Relaxed surfaces of Hf3As4 (I-43d)

Miller indices refer to the conventional cell with roughly a = 8.1 Å. A slab's termination, or an adsorbate's site, needn't be the most stable one. Unless it was free, the lattice is the bulk crystal's, which may come from another functional.

A (100) slab (24 As and 18 Hf atoms), relaxed in r2SCAN with the first 16 atoms held:
42
Lattice="8.1091 0 0 0 8.1091 0 0 0 27.1636" pbc="T T F"
As 4.678 4.678 11.555
As 3.431 7.485 11.555
Hf 4.055 2.027 11.945
As 6.705 1.404 12.334
As 1.404 2.651 12.334
Hf 1.014 0 12.958
Hf 7.095 4.055 12.958
As 1.404 5.458 13.582
As 6.705 6.705 13.582
Hf 4.055 6.082 13.972
As 3.431 0.624 14.362
As 4.678 3.431 14.362
Hf 6.082 1.014 14.985
Hf 2.027 3.041 14.985
As 0.624 0.624 15.609
As 7.485 3.431 15.609
As 7.308 3.294 7.55
As 2.631 5.587 8.177
Hf 7.971 5.669 8.235
As 5.519 6.688 8.167
Hf 4.908 4.094 8.925
Hf 3.341 8.092 9.068
As 2.616 2.602 9.438
As 5.482 1.486 9.484
Hf 8.041 2.197 9.973
As 0.678 7.637 10.124
As 7.443 4.741 10.513
Hf 2.063 5.044 10.82
Hf 6.176 7.239 10.8
Hf 8.107 6.087 15.872
As 2.623 5.544 16.272
As 5.473 6.614 16.268
Hf 3.148 0.012 17.213
Hf 4.945 4.041 17.219
As 5.48 1.379 17.836
Hf 8.105 2.03 17.753
As 2.617 2.678 17.846
Hf 1.773 5.2 18.629
Hf 6.319 6.96 18.621
As 7.303 4.468 18.699
As 0.789 7.689 18.682
As 4.046 6.086 19.398

A (100) slab (24 As and 18 Hf atoms), relaxed in r2SCAN with the first 17 atoms held:
42
Lattice="8.1091 0 0 0 8.1091 0 0 0 26.7737" pbc="T T F"
As 0.624 0.624 11.165
As 7.485 3.431 11.165
Hf 0 6.082 11.555
As 2.651 5.458 11.945
As 5.458 6.705 11.945
Hf 3.041 0 12.568
Hf 5.068 4.055 12.568
As 5.458 1.404 13.192
As 2.651 2.651 13.192
Hf 0 2.027 13.582
As 7.485 4.678 13.972
As 0.624 7.485 13.972
Hf 2.027 5.068 14.595
Hf 6.082 7.095 14.595
As 4.678 4.678 15.219
As 3.431 7.485 15.219
Hf 4.055 2.027 15.609
As 6.606 1.472 7.697
As 1.503 2.583 7.697
Hf 4.055 2.027 8.039
Hf 0.655 0.101 8.645
Hf 7.454 3.954 8.645
As 1.511 5.609 8.943
As 6.598 6.555 8.943
Hf 4.055 6.082 9.785
As 3.34 0.524 9.896
As 4.769 3.53 9.896
Hf 6.054 0.863 10.386
Hf 2.055 3.191 10.386
As 6.726 1.484 15.91
As 1.383 2.57 15.91
Hf 7.13 4.146 16.736
Hf 0.979 8.018 16.736
As 1.454 5.415 17.361
Hf 4.055 6.082 17.357
As 6.655 6.748 17.361
As 3.472 0.519 18.119
As 4.637 3.535 18.119
Hf 6.084 1.259 18.361
Hf 2.025 2.796 18.361
As 0.409 0.869 19.402
As 7.7 3.185 19.402

A (211) slab (32 As and 24 Hf atoms), relaxed in r2SCAN with the first 22 atoms held:
56
Lattice="7.0227 0 0 0 11.468 0 0 0 28.1145" pbc="T T F"
Hf 0.585 0.717 11.734
Hf 4.097 5.017 11.734
As 1.981 6.616 12.466
As 5.492 10.586 12.466
Hf 6.437 7.884 12.561
Hf 2.926 9.318 12.561
Hf 4.097 1.433 12.975
Hf 0.585 4.3 12.975
As 1.981 0 13.993
As 5.492 5.734 13.993
As 6.663 1.985 14.121
As 3.151 3.749 14.121
As 1.08 8.601 14.63
As 4.592 8.601 14.63
Hf 2.926 6.451 15.044
Hf 6.437 10.751 15.044
As 4.322 0.882 15.776
As 0.81 4.852 15.776
Hf 1.756 2.15 15.872
Hf 5.267 3.584 15.872
Hf 6.437 7.167 16.286
Hf 2.926 10.034 16.286
As 2.219 1.585 7.556
As 5.73 4.149 7.556
As 0.012 8.429 7.972
As 3.523 8.773 7.972
Hf 5.205 6.613 8.579
Hf 1.694 10.589 8.579
As 6.497 0.765 9.072
Hf 4.078 2.507 9.137
Hf 0.567 3.227 9.137
As 2.985 4.969 9.072
Hf 1.888 7.29 9.743
Hf 5.399 9.912 9.743
As 3.201 0.024 10.624
As 6.713 5.71 10.624
As 4.348 7.689 10.937
As 0.836 9.513 10.937
As 2.248 2.88 11.339
As 5.759 2.854 11.339
As 4.28 5.779 17.169
As 0.769 11.423 17.169
As 1.96 7.767 17.427
As 5.471 9.435 17.427
As 3.275 2.807 18.282
As 6.787 2.927 18.282
Hf 5.224 0.551 18.393
Hf 1.713 5.183 18.393
Hf 4.056 7.804 19.093
Hf 0.544 9.398 19.093
Hf 1.511 1.042 19.308
Hf 5.023 4.692 19.308
As 6.648 6.787 19.503
As 3.137 10.415 19.503
As 3.085 5.872 20.613
As 6.596 11.33 20.613

A (321) slab (40 As and 30 Hf atoms), relaxed in r2SCAN with the first 31 atoms held:
70
Lattice="7.0227 0 0 -2.3409 17.5177 0 0 0 27.1697" pbc="T T F"
Hf 0.585 12.982 11.355
As 4.322 5.486 11.501
As 3.151 14.245 11.501
As 0.81 7.219 11.834
Hf 4.097 2.659 11.897
As 3.151 9.192 12.084
Hf 1.756 16.423 12.439
As 1.981 4.09 12.918
Hf 0.585 1.72 12.981
As -0.36 14.823 13.168
Hf -0.585 5.318 13.251
Hf 0.585 9.697 13.251
As -1.261 11.887 13.251
As 2.251 11.887 13.251
Hf 2.926 6.726 13.522
As 5.492 7.989 13.668
As 4.322 16.748 13.668
As 3.151 0.962 14.002
Hf 4.097 13.92 14.064
As 5.492 2.936 14.252
Hf 4.097 10.166 14.606
Hf 0.585 12.982 15.148
As 1.981 15.352 15.085
As 1.981 8.566 15.335
Hf 2.926 3.441 15.419
As 1.08 5.631 15.419
As 4.592 5.631 15.419
Hf -0.585 16.579 15.419
Hf 5.267 0.469 15.69
As 0.81 1.733 15.836
As -0.36 10.491 15.836
As 5.743 2.572 7.627
As 4.242 16.619 8.459
As -0.004 6.738 8.84
As 3.51 7.111 8.891
Hf 5.182 4.819 9.045
Hf 3.218 14.144 8.989
Hf 4.277 0.587 9.124
As 2.968 3.019 9.172
As 2.243 11.58 9.198
Hf 0.415 1.62 9.293
As -1.402 13.396 9.611
Hf 1.67 8.764 9.807
As 0.929 15.547 9.763
Hf 1.9 5.239 10.303
As -0.469 10.313 10.654
Hf 5.383 7.923 10.853
Hf -1.649 15.914 10.912
As -0.334 3.638 10.97
As 2.277 0.631 11.085
Hf 4.069 11.655 11.147
As 5.788 0.634 11.224
As 3.167 12.186 16.136
Hf -0.599 7.872 16.266
As -1.56 14.159 16.255
Hf 6.397 3.862 16.562
Hf 2.542 6.763 17.257
As 4.288 9.069 17.533
Hf 1.816 10.179 17.47
As 4.494 2.393 17.566
Hf 2.878 14.565 17.556
As 4.524 16.942 17.7
Hf 5.299 11.864 17.781
As 1.086 16.717 17.824
Hf 2.109 1.551 18.032
As 1.679 4.164 18.163
As 0.789 12.82 18.231
Hf -0.914 15.043 18.527
As 0.735 8.059 18.632
As 4.29 13.456 19.595

A (111) slab (40 As and 30 Hf atoms), relaxed in r2SCAN with the first 28 atoms held:
70
Lattice="11.468 0 0 5.734 9.9316 0 0 0 28.1448" pbc="T T F"
Hf 10.751 4.552 11.957
Hf 13.618 7.035 11.957
Hf 10.034 8.276 11.957
As 3.749 1.146 12.182
As 8.601 2.674 12.182
As 4.852 6.112 12.182
As 0 0 12.452
Hf 6.451 1.241 13.127
Hf 3.584 3.724 13.127
Hf 7.167 4.966 13.127
As 12.35 2.801 13.352
As 7.719 7.767 13.352
As 14.335 9.295 13.352
As 11.468 6.621 13.622
Hf 2.15 0.414 14.298
Hf 10.034 1.655 14.298
Hf 5.017 7.862 14.298
As 9.483 4.457 14.523
As 14.335 5.984 14.523
As 10.586 9.422 14.523
As 5.734 3.311 14.793
Hf 12.185 4.552 15.468
Hf 9.318 7.035 15.468
Hf 12.901 8.276 15.468
As 7.719 1.146 15.693
As 2.867 2.674 15.693
As 6.616 6.112 15.693
As 0 0 15.963
As 10.066 4.258 7.653
As 14.216 6.589 7.653
As 10.122 9.017 7.653
As 7.489 1.219 8.561
As 3.045 2.837 8.561
As 6.668 5.876 8.561
Hf 12.544 4.634 8.654
Hf 9.209 6.683 8.654
Hf 12.651 8.547 8.654
Hf 4.797 1.136 9.62
Hf 8.085 3.586 9.62
Hf 4.319 5.209 9.62
As 10.669 2.738 9.75
As 15.23 7.87 9.75
As 8.505 9.255 9.75
As 11.468 6.621 10.154
Hf 9.077 0.373 10.833
Hf 1.518 1.884 10.833
Hf 6.606 7.675 10.833
As 13.51 4.511 11.118
As 8.619 5.908 11.118
As 12.275 9.445 11.118
As 5.734 3.311 11.153
Hf 5.201 1.33 16.695
Hf 7.715 3.84 16.695
Hf 4.285 4.762 16.695
As 11.468 6.621 16.959
Hf 12.385 1.806 17.697
Hf 6.839 8.234 17.697
Hf 15.179 9.823 17.697
As 3.047 0.179 18.132
As 9.79 2.549 18.132
As 4.365 7.204 18.132
As 13.352 4.289 18.182
As 8.506 6.155 18.182
As 12.546 9.419 18.182
As 5.734 3.311 18.356
Hf 10.782 4.862 18.794
Hf 13.334 6.907 18.794
Hf 10.288 8.094 18.794
As 0 0 19.446
As 11.468 6.621 20.634
